Relaxed surfaces of Li2BiSbO6 (C2)

Miller indices refer to the conventional cell with roughly a = 5.4 Å, b = 9.2 Å, c = 5.3 Å, beta = 113.5°. A slab's termination, or an adsorbate's site, needn't be the most stable one. Unless it was free, the lattice is the bulk crystal's, which may come from another functional.

A (001) slab (2 Bi, 4 Li, 12 O and 2 Sb atoms), relaxed in r2SCAN:
20
Lattice="5.3788 0 0 -2.6162 4.6997 0 0 0 22.6939" pbc="T T F"
Li 0.011 0.007 7.441
O 0.943 1.735 7.816
O -1.638 3.051 7.819
O 0.855 4.601 7.831
Bi 2.725 1.551 8.917
Sb 0.033 3.135 8.918
O -0.867 1.709 9.992
O -0.713 4.632 9.996
O 1.687 3.014 10.082
Li 0.025 0.078 10.646
Li 1.622 2.794 12.048
O 2.628 4.614 12.612
O 2.663 1.225 12.698
O -0.237 2.78 12.702
Sb 4.334 1.301 13.776
Bi -0.968 4.418 13.777
O 0.621 1.186 14.878
O 3.595 2.802 14.875
O 0.836 4.569 14.863
Li 1.677 2.841 15.253

A (001) slab with OH added as an adsorbate (2 Bi, 1 H, 4 Li, 13 O and 2 Sb atoms, net moment 1 μB), relaxed in r2SCAN with the first 10 atoms held:
22
Lattice="5.3788 0 0 -2.6162 4.6997 0 0 0 22.6939" pbc="T T F"
Li 0.011 0.007 6.191
O 0.943 1.735 6.566
O -1.638 3.051 6.569
O 0.855 4.601 6.581
Bi 2.725 1.551 7.667
Sb 0.033 3.135 7.668
O -0.867 1.709 8.742
O -0.713 4.632 8.746
O 1.687 3.014 8.832
Li 0.025 0.078 9.396
Li 1.61 2.805 10.809
O 2.649 1.24 11.438
O -0.266 2.791 11.433
O 2.624 4.619 11.359
Sb 4.319 1.31 12.508
Bi -0.969 4.425 12.524
O 0.61 1.192 13.605
O 0.83 4.593 13.6
O 3.629 2.807 13.664
Li 1.679 2.899 14.244
H -0.432 2.525 15.35
O 0.461 2.312 15.687

A (001) slab with OH added as an adsorbate (2 Bi, 1 H, 4 Li, 13 O and 2 Sb atoms, net moment 1 μB), relaxed in r2SCAN with the first 10 atoms held:
22
Lattice="5.3788 0 0 -2.6162 4.6997 0 0 0 22.6939" pbc="T T F"
Li 0.011 0.007 6.191
O 0.943 1.735 6.566
O -1.638 3.051 6.569
O 0.855 4.601 6.581
Bi 2.725 1.551 7.667
Sb 0.033 3.135 7.668
O -0.867 1.709 8.742
O -0.713 4.632 8.746
O 1.687 3.014 8.832
Li 0.025 0.078 9.396
Li 1.588 2.792 10.797
O 2.6 1.263 11.438
O 2.571 4.613 11.361
O -0.237 2.712 11.461
Sb 4.252 1.272 12.447
Bi -0.959 4.344 12.58
O 0.968 4.567 13.641
O 0.603 1.464 13.761
O 3.583 2.654 13.753
Li 1.757 2.96 14.247
H -0.645 2.15 14.979
O 0.242 1.732 15.15

A (001) slab with OH added as an adsorbate (2 Bi, 1 H, 4 Li, 13 O and 2 Sb atoms, net moment 1 μB), relaxed in r2SCAN with the first 10 atoms held:
22
Lattice="5.3788 0 0 -2.6162 4.6997 0 0 0 22.6939" pbc="T T F"
Li 0.011 0.007 6.191
O 0.943 1.735 6.566
O -1.638 3.051 6.569
O 0.855 4.601 6.581
Bi 2.725 1.551 7.667
Sb 0.033 3.135 7.668
O -0.867 1.709 8.742
O -0.713 4.632 8.746
O 1.687 3.014 8.832
Li 0.025 0.078 9.396
Li 1.543 2.85 10.813
O 2.539 4.611 11.316
O -0.328 2.773 11.493
O 2.567 1.367 11.575
Sb 4.304 1.25 12.451
Bi -1.008 4.473 12.645
O 0.908 4.55 13.631
O 0.414 1.329 13.759
O 3.373 2.611 13.9
Li 1.479 2.851 14.149
H -0.758 1.817 15.067
O 3.908 2.477 15.236

A (001) slab (2 Bi, 4 Li, 12 O and 2 Sb atoms), relaxed in HSE06+D4 with the first 10 atoms held:
20
Lattice="5.3788 0 0 -2.6162 4.6997 0 0 0 22.6939" pbc="T T F"
Li 0.011 0.007 6.191
O 0.943 1.735 6.566
O -1.638 3.051 6.569
O 0.855 4.601 6.581
Bi 2.725 1.551 7.667
Sb 0.033 3.135 7.668
O -0.867 1.709 8.742
O -0.713 4.632 8.746
O 1.687 3.014 8.832
Li 0.025 0.078 9.396
Li 1.616 2.789 10.772
O 2.647 4.641 11.323
O 2.669 1.238 11.411
O -0.231 2.808 11.416
Sb 4.343 1.323 12.469
Bi -0.959 4.438 12.469
O 3.603 2.829 13.547
O 0.839 4.588 13.536
O 0.633 1.199 13.552
Li 1.686 2.863 13.913

A (001) slab with OH added as an adsorbate (2 Bi, 1 H, 4 Li, 13 O and 2 Sb atoms, net moment 1 μB), relaxed in HSE06+D4 with the first 10 atoms held:
22
Lattice="5.3788 0 0 -2.6162 4.6997 0 0 0 22.6939" pbc="T T F"
Li 0.011 0.007 6.191
O 0.943 1.735 6.566
O -1.638 3.051 6.569
O 0.855 4.601 6.581
Bi 2.725 1.551 7.667
Sb 0.033 3.135 7.668
O -0.867 1.709 8.742
O -0.713 4.632 8.746
O 1.687 3.014 8.832
Li 0.025 0.078 9.396
Li 1.609 2.811 10.78
O 2.636 4.634 11.313
O 2.652 1.256 11.399
O -0.261 2.814 11.396
Sb 4.328 1.325 12.444
Bi -0.966 4.445 12.456
O 0.615 1.189 13.528
O 0.827 4.607 13.514
O 3.645 2.829 13.59
Li 1.677 2.913 14.134
H -0.442 2.63 15.221
O 0.428 2.469 15.644
